Relaxed crystal structures

BaSrNi4V4O16 (I-4c2), relaxed in r2SCAN+U:
{"group": "I-4c2", "cell": {"a": 12.274, "c": 8.327}, "sites": [["Ba", "4b", 0, 0, 0], ["Sr", "4c", 0, 0.5, 0.25], ["Ni", "8e", 0.169, 0.169, 0.25], ["Ni", "8h", 0.168, 0.668, 0], ["V", "16i", 0.0798, 0.2524, 0.8744], ["O", "16i", 0.0023, 0.342, 0.472], ["O", "16i", 0.0029, 0.1645, 0.2748], ["O", "16i", 0.1592, 0.327, 0.7415], ["O", "16i", 0.1591, 0.1766, 0.0068]]}

Ba2Sr2Ni8V7SiO32 (P1), relaxed in r2SCAN+U:
{"group": "P1", "cell": {"a": 8.298, "b": 9.571, "c": 9.583, "alpha": 78.31, "beta": 115.63, "gamma": 115.58}, "sites": [["Ba", "1a", 0.0032, 0.0034, 0.002], ["Ba", "1a", 0.5078, 0.0004, 0.0021], ["Sr", "1a", 0.7743, 0.4991, 0.5014], ["Sr", "1a", 0.2737, 0.4985, 0.4929], ["Ni", "1a", 0.4144, 0.3384, 0.0029], ["Ni", "1a", 0.5805, 0.0022, 0.6618], ["Ni", "1a", 0.0822, 0.6576, 0.004], ["Ni", "1a", 0.919, 0.0027, 0.3344], ["Ni", "1a", 0.6678, 0.8349, 0.5017], ["Ni", "1a", 0.8345, 0.4926, 0.1637], ["Ni", "1a", 0.3256, 0.1662, 0.4928], ["Ni", "1a", 0.1683, 0.5, 0.8412], ["Si", "1a", 0.1179, 0.3249, 0.1683], ["V", "1a", 0.0454, 0.1787, 0.6644], ["V", "1a", 0.6237, 0.6704, 0.8333], ["V", "1a", 0.202, 0.821, 0.3351], ["V", "1a", 0.6186, 0.1661, 0.3298], ["V", "1a", 0.5458, 0.6625, 0.1783], ["V", "1a", 0.1244, 0.8351, 0.6695], ["V", "1a", 0.7009, 0.3357, 0.8223], ["O", "1a", 0.8086, 0.3338, 0.3362], ["O", "1a", 0.5212, 0.3445, 0.6478], ["O", "1a", 0.1399, 0.6662, 0.6668], ["O", "1a", 0.5318, 0.6519, 0.3534], ["O", "1a", 0.3019, 0.33, 0.335], ["O", "1a", 0.0255, 0.6458, 0.3447], ["O", "1a", 0.6379, 0.6652, 0.6637], ["O", "1a", 0.0303, 0.3518, 0.6554], ["O", "1a", 0.4329, 0.1616, 0.1584], ["O", "1a", 0.721, 0.1656, 0.8279], ["O", "1a", 0.1134, 0.8377, 0.8412], ["O", "1a", 0.7289, 0.8335, 0.173], ["O", "1a", 0.9376, 0.1603, 0.1642], ["O", "1a", 0.2226, 0.8273, 0.1658], ["O", "1a", 0.612, 0.8429, 0.8367], ["O", "1a", 0.2264, 0.1728, 0.835], ["O", "1a", 0.0699, 0.4748, 0.1666], ["O", "1a", 0.0993, 0.1694, 0.5085], ["O", "1a", 0.4154, 0.5157, 0.8368], ["O", "1a", 0.4172, 0.8306, 0.4887], ["O", "1a", 0.5604, 0.1673, 0.4841], ["O", "1a", 0.6024, 0.5103, 0.1717], ["O", "1a", 0.9152, 0.8368, 0.5131], ["O", "1a", 0.914, 0.4895, 0.8274], ["O", "1a", 0.1776, 0.3355, 0.0228], ["O", "1a", 0.8345, 0.023, 0.6614], ["O", "1a", 0.8323, 0.6636, 0.9878], ["O", "1a", 0.1493, 0.9788, 0.336], ["O", "1a", 0.6785, 0.0114, 0.3349], ["O", "1a", 0.338, 0.6651, 0.0217], ["O", "1a", 0.3313, 0.9945, 0.6593], ["O", "1a", 0.6472, 0.3355, 0.9787]]}

Ba2Sr2Ni8V8O31F (P1), relaxed in r2SCAN+U:
{"group": "P1", "cell": {"a": 8.32, "b": 9.652, "c": 9.638, "alpha": 79.85, "beta": 115.51, "gamma": 115.66}, "sites": [["Ba", "1a", -0.0038, 0.0012, -0.0031], ["Ba", "1a", 0.4978, -0.0001, 0.0007], ["Sr", "1a", 0.7212, 0.4991, 0.5005], ["Sr", "1a", 0.2306, 0.5029, 0.511], ["Ni", "1a", 0.4159, 0.3351, 0.0036], ["Ni", "1a", 0.5819, 0.0001, 0.662], ["Ni", "1a", 0.078, 0.6697, -0.01], ["Ni", "1a", 0.9189, -0.0017, 0.3376], ["Ni", "1a", 0.6676, 0.8369, 0.4991], ["Ni", "1a", 0.825, 0.5047, 0.1631], ["Ni", "1a", 0.3352, 0.164, 0.5043], ["Ni", "1a", 0.1651, 0.4931, 0.842], ["V", "1a", 0.1368, 0.3199, 0.1872], ["V", "1a", 0.0484, 0.1671, 0.6711], ["V", "1a", 0.6198, 0.6661, 0.8246], ["V", "1a", 0.2095, 0.8319, 0.3271], ["V", "1a", 0.6352, 0.1785, 0.3361], ["V", "1a", 0.5409, 0.6695, 0.1696], ["V", "1a", 0.1192, 0.8223, 0.6622], ["V", "1a", 0.7076, 0.3294, 0.8343], ["O", "1a", 0.8227, 0.3518, 0.3416], ["O", "1a", 0.5242, 0.3341, 0.6666], ["O", "1a", 0.1233, 0.6488, 0.6559], ["O", "1a", 0.5221, 0.6663, 0.3382], ["O", "1a", 0.3333, 0.348, 0.3599], ["O", "1a", 0.0291, 0.6605, 0.3322], ["O", "1a", 0.6241, 0.6567, 0.6512], ["O", "1a", 0.0306, 0.336, 0.6665], ["O", "1a", 0.4449, 0.1703, 0.1678], ["O", "1a", 0.722, 0.1588, 0.8357], ["O", "1a", 0.1057, 0.8321, 0.8309], ["O", "1a", 0.7253, 0.838, 0.1653], ["O", "1a", 0.9348, 0.1542, 0.167], ["O", "1a", 0.2243, 0.8372, 0.1552], ["O", "1a", 0.607, 0.8357, 0.8295], ["O", "1a", 0.2317, 0.163, 0.8411], ["F", "1a", 0.0725, 0.4946, 0.1637], ["O", "1a", 0.0996, 0.164, 0.5155], ["O", "1a", 0.4142, 0.5139, 0.8319], ["O", "1a", 0.4188, 0.8358, 0.4835], ["O", "1a", 0.575, 0.1718, 0.4897], ["O", "1a", 0.5955, 0.5147, 0.1699], ["O", "1a", 0.9115, 0.8283, 0.5098], ["O", "1a", 0.9167, 0.4856, 0.8357], ["O", "1a", 0.1846, 0.337, 0.0163], ["O", "1a", 0.8343, 0.0131, 0.6662], ["O", "1a", 0.8284, 0.6637, 0.9815], ["O", "1a", 0.1553, 0.9846, 0.3342], ["O", "1a", 0.6873, 0.0218, 0.3384], ["O", "1a", 0.3295, 0.6658, 0.0143], ["O", "1a", 0.3279, 0.9781, 0.6607], ["O", "1a", 0.6576, 0.3367, 0.9905]]}

Ba2Sr2Ni7GaV8O32 (P1), relaxed in r2SCAN+U:
{"group": "P1", "cell": {"a": 8.31, "b": 9.617, "c": 9.61, "alpha": 79.46, "beta": 115.56, "gamma": 115.4}, "sites": [["Ba", "1a", -0.0039, -0.001, 0.0016], ["Ba", "1a", 0.496, -0.0012, -0.0005], ["Sr", "1a", 0.7329, 0.5024, 0.5081], ["Sr", "1a", 0.2451, 0.4997, 0.5122], ["Ni", "1a", 0.4158, 0.3404, -0.0043], ["Ni", "1a", 0.5826, -0.0027, 0.6676], ["Ni", "1a", 0.0814, 0.6644, -0.0012], ["Ni", "1a", 0.9189, 0.0009, 0.3404], ["Ni", "1a", 0.6651, 0.8322, 0.5022], ["Ga", "1a", 0.8323, 0.5055, 0.1626], ["Ni", "1a", 0.3325, 0.163, 0.5028], ["Ni", "1a", 0.1677, 0.5004, 0.8331], ["V", "1a", 0.1292, 0.3341, 0.1778], ["V", "1a", 0.0432, 0.1686, 0.67], ["V", "1a", 0.6225, 0.6693, 0.8235], ["V", "1a", 0.2076, 0.8294, 0.3312], ["V", "1a", 0.6292, 0.1779, 0.3326], ["V", "1a", 0.5465, 0.6704, 0.169], ["V", "1a", 0.12, 0.8258, 0.6658], ["V", "1a", 0.7079, 0.3311, 0.8333], ["O", "1a", 0.8158, 0.3531, 0.333], ["O", "1a", 0.5232, 0.3323, 0.6642], ["O", "1a", 0.1247, 0.653, 0.6555], ["O", "1a", 0.526, 0.6634, 0.3373], ["O", "1a", 0.317, 0.3438, 0.3502], ["O", "1a", 0.022, 0.6566, 0.3324], ["O", "1a", 0.6254, 0.6495, 0.6469], ["O", "1a", 0.0225, 0.338, 0.6616], ["O", "1a", 0.4398, 0.1698, 0.1645], ["O", "1a", 0.7262, 0.1614, 0.8386], ["O", "1a", 0.1066, 0.8308, 0.836], ["O", "1a", 0.729, 0.8411, 0.1687], ["O", "1a", 0.9434, 0.1641, 0.1726], ["O", "1a", 0.2289, 0.8367, 0.1626], ["O", "1a", 0.6118, 0.8416, 0.8399], ["O", "1a", 0.2261, 0.1645, 0.8411], ["O", "1a", 0.0627, 0.4875, 0.1682], ["O", "1a", 0.0988, 0.166, 0.5159], ["O", "1a", 0.4087, 0.5084, 0.8306], ["O", "1a", 0.4155, 0.8314, 0.4874], ["O", "1a", 0.5712, 0.171, 0.4872], ["O", "1a", 0.6044, 0.5149, 0.1672], ["O", "1a", 0.9128, 0.832, 0.5122], ["O", "1a", 0.9158, 0.4847, 0.8316], ["O", "1a", 0.1844, 0.3376, 0.0231], ["O", "1a", 0.8327, 0.0131, 0.6664], ["O", "1a", 0.8354, 0.6567, 0.9954], ["O", "1a", 0.1536, 0.9834, 0.3364], ["O", "1a", 0.6844, 0.022, 0.3375], ["O", "1a", 0.3344, 0.6662, 0.0153], ["O", "1a", 0.329, 0.9809, 0.6646], ["O", "1a", 0.6596, 0.3384, 0.9929]]}

Ba2Sr2Ni8CrV7O32 (P1), relaxed in r2SCAN+U:
{"group": "P1", "cell": {"a": 8.332, "b": 9.611, "c": 9.609, "alpha": 78.69, "beta": 115.7, "gamma": 115.7}, "sites": [["Ba", "1a", 0.0036, 0.0005, -0.0004], ["Ba", "1a", 0.5025, -0.0005, -0.0008], ["Sr", "1a", 0.768, 0.5003, 0.4999], ["Sr", "1a", 0.2672, 0.5002, 0.4979], ["Ni", "1a", 0.4185, 0.3375, -0.0005], ["Ni", "1a", 0.5805, 0.0007, 0.6615], ["Ni", "1a", 0.081, 0.6596, 0.0028], ["Ni", "1a", 0.9191, 0.0013, 0.3368], ["Ni", "1a", 0.6693, 0.8366, 0.5014], ["Ni", "1a", 0.8312, 0.4978, 0.1642], ["Ni", "1a", 0.3305, 0.1648, 0.4963], ["Ni", "1a", 0.169, 0.5, 0.8383], ["Cr", "1a", 0.123, 0.3284, 0.1702], ["V", "1a", 0.0453, 0.1766, 0.6646], ["V", "1a", 0.6235, 0.6697, 0.8313], ["V", "1a", 0.203, 0.824, 0.3347], ["V", "1a", 0.6221, 0.1689, 0.3295], ["V", "1a", 0.5456, 0.6655, 0.1765], ["V", "1a", 0.1232, 0.8305, 0.6707], ["V", "1a", 0.703, 0.3343, 0.8234], ["O", "1a", 0.8099, 0.3389, 0.3359], ["O", "1a", 0.5253, 0.3442, 0.6495], ["O", "1a", 0.1349, 0.6604, 0.6652], ["O", "1a", 0.5317, 0.6573, 0.3497], ["O", "1a", 0.315, 0.3382, 0.3358], ["O", "1a", 0.0243, 0.6507, 0.3436], ["O", "1a", 0.6353, 0.6643, 0.6612], ["O", "1a", 0.0306, 0.3492, 0.657], ["O", "1a", 0.4349, 0.1638, 0.158], ["O", "1a", 0.7209, 0.1642, 0.8286], ["O", "1a", 0.112, 0.8349, 0.8422], ["O", "1a", 0.7277, 0.8361, 0.1698], ["O", "1a", 0.9318, 0.1612, 0.1611], ["O", "1a", 0.2216, 0.8287, 0.1649], ["O", "1a", 0.6124, 0.8412, 0.8357], ["O", "1a", 0.2279, 0.1706, 0.8349], ["O", "1a", 0.0687, 0.4821, 0.1713], ["O", "1a", 0.099, 0.1715, 0.5103], ["O", "1a", 0.4153, 0.5147, 0.8343], ["O", "1a", 0.4171, 0.8309, 0.4878], ["O", "1a", 0.5661, 0.1663, 0.4842], ["O", "1a", 0.5987, 0.5118, 0.1692], ["O", "1a", 0.9158, 0.834, 0.5152], ["O", "1a", 0.9179, 0.4872, 0.8325], ["O", "1a", 0.1798, 0.3314, 0.0164], ["O", "1a", 0.8347, 0.0207, 0.6627], ["O", "1a", 0.8316, 0.6641, 0.9863], ["O", "1a", 0.1508, 0.9808, 0.3353], ["O", "1a", 0.6811, 0.0145, 0.3344], ["O", "1a", 0.3342, 0.6621, 0.021], ["O", "1a", 0.3309, 0.9855, 0.6649], ["O", "1a", 0.651, 0.3364, 0.9799]]}

Ba2Sr2Ni8V7MoO32 (P1), relaxed in r2SCAN+U:
{"group": "P1", "cell": {"a": 8.366, "b": 9.655, "c": 9.65, "alpha": 79.28, "beta": 115.72, "gamma": 115.88}, "sites": [["Ba", "1a", -0.0112, -0.0026, -0.0056], ["Ba", "1a", 0.492, 0.0008, 0.001], ["Sr", "1a", 0.7246, 0.5023, 0.5002], ["Sr", "1a", 0.2243, 0.5111, 0.5049], ["Ni", "1a", 0.421, 0.337, -0.002], ["Ni", "1a", 0.5783, -0.0008, 0.6609], ["Ni", "1a", 0.0797, 0.6632, 0.0026], ["Ni", "1a", 0.918, 0.0038, 0.336], ["Ni", "1a", 0.6661, 0.8393, 0.4977], ["Ni", "1a", 0.8293, 0.5063, 0.1662], ["Ni", "1a", 0.3343, 0.1677, 0.5037], ["Ni", "1a", 0.1667, 0.4971, 0.8374], ["Mo", "1a", 0.1347, 0.3385, 0.1783], ["V", "1a", 0.0469, 0.1695, 0.6687], ["V", "1a", 0.6184, 0.6647, 0.8219], ["V", "1a", 0.2052, 0.8373, 0.3284], ["V", "1a", 0.6316, 0.1793, 0.3363], ["V", "1a", 0.5476, 0.6737, 0.168], ["V", "1a", 0.1177, 0.8234, 0.6652], ["V", "1a", 0.7082, 0.3282, 0.8342], ["O", "1a", 0.8177, 0.3542, 0.3462], ["O", "1a", 0.5291, 0.3365, 0.6655], ["O", "1a", 0.1201, 0.6491, 0.656], ["O", "1a", 0.531, 0.67, 0.3371], ["O", "1a", 0.3397, 0.3527, 0.3599], ["O", "1a", 0.0203, 0.6706, 0.3347], ["O", "1a", 0.6233, 0.6576, 0.6487], ["O", "1a", 0.0296, 0.3381, 0.6661], ["O", "1a", 0.4442, 0.1733, 0.1662], ["O", "1a", 0.7202, 0.1563, 0.8362], ["O", "1a", 0.1058, 0.8282, 0.8352], ["O", "1a", 0.7282, 0.8448, 0.1611], ["O", "1a", 0.9259, 0.1609, 0.1637], ["O", "1a", 0.2194, 0.8397, 0.1573], ["O", "1a", 0.604, 0.8334, 0.8265], ["O", "1a", 0.2293, 0.1628, 0.8386], ["O", "1a", 0.0722, 0.4994, 0.1806], ["O", "1a", 0.0993, 0.1707, 0.5126], ["O", "1a", 0.4118, 0.5119, 0.8291], ["O", "1a", 0.4141, 0.8346, 0.4825], ["O", "1a", 0.5696, 0.169, 0.4889], ["O", "1a", 0.5953, 0.5167, 0.1646], ["O", "1a", 0.9132, 0.834, 0.5131], ["O", "1a", 0.9219, 0.4819, 0.8428], ["O", "1a", 0.1858, 0.331, 0.0121], ["O", "1a", 0.8328, 0.0157, 0.6644], ["O", "1a", 0.826, 0.6639, 0.9786], ["O", "1a", 0.1547, 0.9932, 0.3325], ["O", "1a", 0.6858, 0.024, 0.3376], ["O", "1a", 0.3304, 0.6627, 0.0168], ["O", "1a", 0.326, 0.9783, 0.6625], ["O", "1a", 0.6567, 0.3353, 0.9887]]}

Ba2Sr2BiNi8V7O32 (P1), relaxed in r2SCAN+U:
{"group": "P1", "cell": {"a": 8.354, "b": 9.701, "c": 9.704, "alpha": 79.8, "beta": 115.57, "gamma": 115.77}, "sites": [["Ba", "1a", -0.0107, -0.0051, -0.0074], ["Ba", "1a", 0.4967, 0.0013, 0.0028], ["Sr", "1a", 0.7219, 0.5027, 0.5025], ["Sr", "1a", 0.2239, 0.5142, 0.5051], ["Ni", "1a", 0.4221, 0.3363, -0.0045], ["Ni", "1a", 0.5794, -0.0008, 0.6611], ["Ni", "1a", 0.0805, 0.6672, 0.0005], ["Ni", "1a", 0.9165, -0.001, 0.3382], ["Ni", "1a", 0.6649, 0.8387, 0.4974], ["Ni", "1a", 0.8282, 0.5071, 0.1665], ["Ni", "1a", 0.3352, 0.1646, 0.5089], ["Ni", "1a", 0.166, 0.499, 0.8323], ["Bi", "1a", 0.1369, 0.34, 0.1768], ["V", "1a", 0.0471, 0.1687, 0.6688], ["V", "1a", 0.6184, 0.6656, 0.82], ["V", "1a", 0.2048, 0.8376, 0.3281], ["V", "1a", 0.6316, 0.1798, 0.3363], ["V", "1a", 0.5463, 0.6719, 0.1673], ["V", "1a", 0.1181, 0.8237, 0.6653], ["V", "1a", 0.7108, 0.3281, 0.8361], ["O", "1a", 0.8178, 0.3541, 0.345], ["O", "1a", 0.5303, 0.3344, 0.6704], ["O", "1a", 0.1196, 0.6498, 0.6553], ["O", "1a", 0.5307, 0.67, 0.3354], ["O", "1a", 0.3468, 0.3565, 0.3842], ["O", "1a", 0.0172, 0.6735, 0.3336], ["O", "1a", 0.6234, 0.6579, 0.6473], ["O", "1a", 0.0316, 0.3383, 0.6625], ["O", "1a", 0.4442, 0.1751, 0.1669], ["O", "1a", 0.7215, 0.157, 0.836], ["O", "1a", 0.107, 0.8287, 0.8347], ["O", "1a", 0.728, 0.8406, 0.1618], ["O", "1a", 0.913, 0.1417, 0.1621], ["O", "1a", 0.219, 0.8427, 0.1572], ["O", "1a", 0.6038, 0.8335, 0.825], ["O", "1a", 0.2316, 0.1623, 0.8361], ["O", "1a", 0.0787, 0.5192, 0.1821], ["O", "1a", 0.0956, 0.1622, 0.5144], ["O", "1a", 0.4129, 0.5133, 0.827], ["O", "1a", 0.413, 0.834, 0.4818], ["O", "1a", 0.5709, 0.1694, 0.489], ["O", "1a", 0.5901, 0.5134, 0.1631], ["O", "1a", 0.9127, 0.8327, 0.5144], ["O", "1a", 0.9236, 0.4825, 0.8435], ["O", "1a", 0.1781, 0.3276, -0.01], ["O", "1a", 0.8328, 0.0156, 0.6648], ["O", "1a", 0.8246, 0.6648, 0.9764], ["O", "1a", 0.1574, 0.9929, 0.3365], ["O", "1a", 0.6836, 0.0236, 0.3381], ["O", "1a", 0.3294, 0.6615, 0.0162], ["O", "1a", 0.3269, 0.9773, 0.6631], ["O", "1a", 0.661, 0.3355, 0.9912]]}

Ba2Sr2Ni8V7MoO32 (C2), relaxed in r2SCAN+U:
{"group": "C2", "cell": {"a": 14.842, "b": 12.319, "c": 8.315, "beta": 123.84}, "sites": [["Ba", "4c", 0.2491, 0, 0.8765], ["Sr", "4c", 0.24, 0.9986, 0.3717], ["Ni", "4c", 0.0814, 0.1681, 0.4561], ["Ni", "4c", 0.0817, 0.8296, 0.9573], ["Ni", "4c", 0.0829, 0.3319, 0.2061], ["Ni", "4c", 0.085, 0.6698, 0.7086], ["V", "2a", 0, 0.0778, 0], ["V", "2a", 0, 0.58, 0], ["V", "2b", 0, 0.919, 0.5], ["V", "4c", 0.1689, 0.25, 0.919], ["V", "4c", 0.1704, 0.748, 0.4215], ["Mo", "2b", 0, 0.4256, 0.5], ["O", "4c", 0.0742, 0.1573, 0.2059], ["O", "4c", 0.0763, 0.6589, 0.9439], ["O", "4c", 0.0756, 0.8402, 0.7079], ["O", "4c", 0.078, 0.3359, 0.4408], ["O", "4c", 0.0862, 0.001, 0.4826], ["O", "4c", 0.0858, 0.4979, 0.189], ["O", "4c", 0.0892, 0.327, 0.9695], ["O", "4c", 0.0887, 0.6744, 0.4705], ["O", "4c", 0.0903, 0.1742, 0.7082], ["O", "4c", 0.0906, 0.995, 0.996], ["O", "4c", 0.0915, 0.8228, 0.2094], ["O", "4c", 0.1039, 0.5048, 0.7022], ["O", "4c", 0.2468, 0.1573, 0.5896], ["O", "4c", 0.2473, 0.8344, 0.1004], ["O", "4c", 0.2488, 0.339, 0.4013], ["O", "4c", 0.2496, 0.1649, 0.1049]]}
